Relaxed point defects in Zr4Pd8Lu3 (I4mm)

Each is one defect in a periodic cell, named by the atoms that it adds and removes. Nearby atoms may have rearranged, and its site needn't be the most stable one. Unless it was free, the lattice is the bulk crystal's, which may come from another functional.

One interstitial H atom (HLu6Pd16Zr8), relaxed in r2SCAN with the lattice free:
31
Lattice="3.4319 3.4285 0 1.7178 -1.7161 24.1863 0 0 -48.3727" pbc="T T T"
Zr 1.718 1.676 -46.313
Pd 1.719 1.688 -43.41
Pd 1.72 1.703 -40.573
Zr 1.719 1.709 -37.735
Pd 3.432 3.426 -36.12
Lu 1.718 1.711 -34.38
Pd 3.433 3.425 -32.699
Lu 1.717 1.712 -30.974
Pd 3.434 3.417 -29.245
Lu 1.714 1.712 -27.57
Pd 3.434 3.424 -25.817
H 3.435 1.711 -23.224
Pd 1.736 1.712 -20.784
Pd 5.134 1.71 -20.784
Zr 1.725 1.711 -17.821
Zr 5.145 1.711 -17.821
Pd 1.724 1.71 -14.851
Pd 5.146 1.712 -14.851
Zr 0.002 0.001 -13.549
Pd 1.72 1.712 -11.934
Lu 0.003 -0.002 -10.193
Pd 1.719 1.713 -8.513
Lu 0.004 -0.002 -6.788
Lu 0.007 -0.002 -3.384
Pd 1.718 1.714 -1.631
Zr 0.052 -0.002 -0.023
Zr 3.386 -0.004 -0.023
Zr 1.72 -1.682 2.059
Pd 1.719 -1.695 4.963
Pd 1.718 -1.71 7.8
Pd 3.436 0.005 19.128
